Relaxed surfaces of Nb10Al4Zn (P2/m)

Miller indices refer to the conventional cell with roughly a = 5.1 Å, b = 5.2 Å, c = 9.9 Å, beta = 105.0°. A slab's termination, or an adsorbate's site, needn't be the most stable one. Unless it was free, the lattice is the bulk crystal's, which may come from another functional.

A (001) slab (8 Al, 20 Nb and 2 Zn atoms), relaxed in r2SCAN with the first 14 atoms held:
30
Lattice="5.1584 0 0 0 5.1313 0 0 0 32.491" pbc="T T F"
Nb 0 1.231 12.861
Nb 0 3.788 12.887
Al 2.579 5.075 12.874
Nb 2.579 2.499 14.233
Al 0 2.502 15.374
Nb 1.339 5.058 15.476
Nb 3.82 5.058 15.476
Nb 2.579 2.487 17.015
Al 0 1.199 17.687
Zn 0 3.765 17.687
Nb 2.579 5.042 18.359
Nb 1.339 2.471 19.898
Nb 3.82 2.471 19.898
Al 0 5.027 20
Nb 2.579 5.095 7.77
Al 0 3.793 7.935
Zn 0 1.235 8.017
Nb 2.579 2.541 8.724
Al 0 2.519 10.348
Nb 1.33 5.076 10.266
Nb 3.829 5.076 10.266
Nb 2.579 2.522 11.498
Nb 2.579 5.038 21.117
Nb 0 1.18 22.52
Al 2.579 2.468 22.456
Nb 0 3.758 22.514
Nb 2.579 5.031 23.896
Nb 1.341 2.465 24.96
Nb 3.817 2.465 24.96
Al 0 5.029 25.055

A (010) slab (8 Al, 20 Nb and 2 Zn atoms), relaxed in r2SCAN with the first 15 atoms held:
30
Lattice="5.1313 0 0 2.5098 9.6252 0 0 0 23.7581" pbc="T T F"
Nb 2.549 2.601 9.871
Nb 5.092 7.024 9.871
Nb 1.278 0.013 11.21
Al 5.124 2.5 11.21
Zn 1.255 4.813 11.21
Al 3.821 4.813 11.21
Al 2.518 7.126 11.21
Nb 6.363 9.612 11.21
Nb 2.549 2.601 12.548
Nb 5.092 7.024 12.548
Al 2.566 0 13.789
Nb 5.121 1.359 13.789
Nb 5.109 4.141 13.789
Nb 2.532 5.484 13.789
Nb 2.52 8.267 13.789
Nb 2.571 3.027 7.48
Nb 5.07 6.598 7.48
Al 2.566 0 8.54
Nb 5.129 1.382 8.686
Nb 5.112 4.106 8.7
Nb 2.529 5.519 8.7
Nb 2.512 8.243 8.686
Nb 2.572 2.489 15.209
Nb 5.069 7.136 15.209
Nb 3.819 0.003 16.248
Zn 1.255 4.813 16.203
Nb 3.823 9.622 16.248
Al 5.145 2.52 16.329
Al 3.821 4.813 16.261
Al 2.496 7.105 16.329

A (100) slab (12 Al, 30 Nb and 3 Zn atoms), relaxed in r2SCAN with the first 18 atoms held:
45
Lattice="5.1584 0 0 0 9.9471 0 0 0 29.0998" pbc="T T F"
Nb 1.339 0.571 11.779
Nb 3.82 0.571 11.779
Nb 0 7.693 12.355
Nb 2.579 3.356 12.523
Al 0 4.941 12.951
Nb 2.579 6.046 13.236
Zn 0 2.384 13.589
Nb 2.579 8.67 13.942
Al 0 9.774 14.227
Nb 2.579 1.412 14.656
Nb 0 7.023 14.823
Nb 1.339 4.197 15.399
Nb 3.82 4.197 15.399
Al 0 1.737 16.072
Al 2.579 6.71 16.072
Nb 1.339 9.223 16.745
Nb 3.82 9.223 16.745
Nb 0 6.398 17.321
Nb 0 8.904 7.45
Nb 2.579 4.711 7.95
Al 0 6.172 7.952
Nb 2.579 7.328 8.369
Zn 0 3.701 8.602
Nb 2.579 9.881 9.005
Al 0 1.162 9.208
Nb 2.579 2.721 9.727
Nb 0 8.345 9.807
Nb 1.333 5.516 10.476
Nb 3.825 5.516 10.476
Al 0 3.031 11.096
Al 2.579 8.011 11.132
Nb 2.579 2.055 17.493
Al 0 3.669 17.909
Nb 2.579 4.729 18.227
Zn 0 1.095 18.56
Nb 2.579 7.354 18.932
Al 0 8.511 19.144
Nb 2.579 0.138 19.732
Nb 0 5.714 19.935
Nb 1.33 2.915 20.259
Nb 3.828 2.915 20.259
Al 0 0.45 21.092
Al 2.579 5.355 21.083
Nb 1.349 7.873 21.453
Nb 3.809 7.873 21.453

A (10-1) slab (12 Al, 30 Nb and 3 Zn atoms), relaxed in r2SCAN with the first 19 atoms held:
45
Lattice="5.1584 0 0 0 9.9758 0 0 0 29.0615" pbc="T T F"
Nb 1.339 9.484 11.77
Nb 3.82 9.484 11.77
Nb 0 2.374 12.341
Nb 2.579 6.698 12.511
Al 0 5.111 12.928
Nb 2.579 4.01 13.231
Al 0 7.685 13.578
Nb 2.579 1.383 13.925
Al 0 0.283 14.227
Nb 2.579 8.672 14.644
Nb 0 3.02 14.815
Nb 1.339 5.886 15.386
Nb 3.82 5.886 15.386
Al 2.579 3.371 16.053
Zn 0 8.359 16.053
Nb 1.339 0.857 16.721
Nb 3.82 0.857 16.721
Nb 0 3.722 17.292
Nb 2.579 8.047 17.462
Nb 0 1.098 7.449
Al 0 3.817 7.934
Nb 2.579 5.302 7.906
Nb 2.579 2.668 8.369
Al 0 6.355 8.57
Nb 2.579 0.13 9
Al 0 8.908 9.268
Nb 2.579 7.318 9.701
Nb 0 1.68 9.805
Nb 1.331 4.519 10.448
Nb 3.827 4.519 10.448
Al 2.579 2.021 11.128
Zn 0 7.004 11.09
Al 0 6.439 17.883
Nb 2.579 5.373 18.209
Al 0 9.019 18.531
Nb 2.579 2.751 18.889
Al 0 1.631 19.126
Nb 2.579 0.005 19.662
Nb 0 4.391 19.915
Nb 1.325 7.212 20.241
Nb 3.834 7.212 20.241
Al 2.579 4.75 21.04
Zn 0 9.711 20.987
Nb 1.386 2.22 21.438
Nb 3.773 2.22 21.438

A (21-3) slab (20 Al, 50 Nb and 5 Zn atoms), relaxed in r2SCAN:
75
Lattice="11.2306 0 0 -3.5409 10.9649 0 0 0 24.2943" pbc="T T F"
Nb 1.218 5.309 7.643
Nb 0.936 10.147 7.682
Nb 8.96 1.842 7.782
Zn 3.837 10.277 7.946
Nb 0.751 1.939 8.042
Al 3.401 3.392 7.977
Al 5.673 4.741 7.993
Nb 5.329 7.74 8.021
Al 7.883 6.101 8.067
Nb -0.808 7.377 8.067
Al -1.831 10.208 8.075
Nb 5.927 1.84 8.474
Nb 2.199 8.02 8.54
Nb -0.992 4.475 8.632
Nb 6.609 10.663 8.674
Nb 3.468 6 9.425
Nb 3.554 1.074 9.462
Nb 7.718 8.539 9.564
Nb 7.763 3.593 9.722
Nb 1.465 3.499 9.969
Nb -0.232 8.93 10.028
Al 8.011 0.715 10.102
Zn 6.255 6.133 10.134
Al 2.182 10.355 10.108
Al 10.279 2.098 10.167
Al 0.663 6.236 10.158
Nb 4.779 8.732 10.373
Nb 1.189 0.401 10.637
Nb 4.63 3.853 10.576
Nb 9.081 6.503 10.644
Nb 5.792 1.861 11.515
Nb -1.065 4.506 11.648
Nb 2.374 7.983 11.585
Nb 6.532 10.568 11.856
Al 2.981 2.138 12.147
Zn 8.597 2.138 12.147
Nb 2.15 4.851 12.138
Al 4.555 6.26 12.14
Al 6.826 7.62 12.147
Al -2.133 8.981 12.154
Nb 0.272 10.39 12.156
Nb 7.12 4.672 12.438
Nb 3.486 10.735 12.646
Nb 0.048 7.258 12.709
Nb 0.171 2.415 12.779
Nb 4.572 8.738 13.65
Nb 1.333 0.423 13.718
Nb 4.774 3.875 13.658
Nb 8.874 6.509 13.921
Al 6.915 2.178 14.128
Al 1.758 9.004 14.136
Al 9.182 3.561 14.192
Al 0.24 4.886 14.186
Zn 7.397 9.108 14.16
Nb 4.498 0.777 14.326
Nb 2.654 6.311 14.266
Nb 9.431 0.683 14.573
Nb 5.934 6.702 14.73
Nb 2.409 3.202 14.832
Nb -1.046 9.24 14.87
Nb 7.044 4.578 15.621
Nb 3.414 10.766 15.662
Nb 0.036 2.436 15.82
Nb 0.223 7.221 15.755
Al 4.252 5.033 16.219
Nb 3.23 7.864 16.227
Al 5.77 9.14 16.227
Al 2.562 0.884 16.318
Nb 5.211 2.337 16.252
Zn -1.415 4.964 16.349
Nb 8.324 7.501 16.273
Al -3.251 10.5 16.301
Nb 8.234 2.434 16.513
Nb 1.485 5.094 16.613
Nb 1.204 9.932 16.651
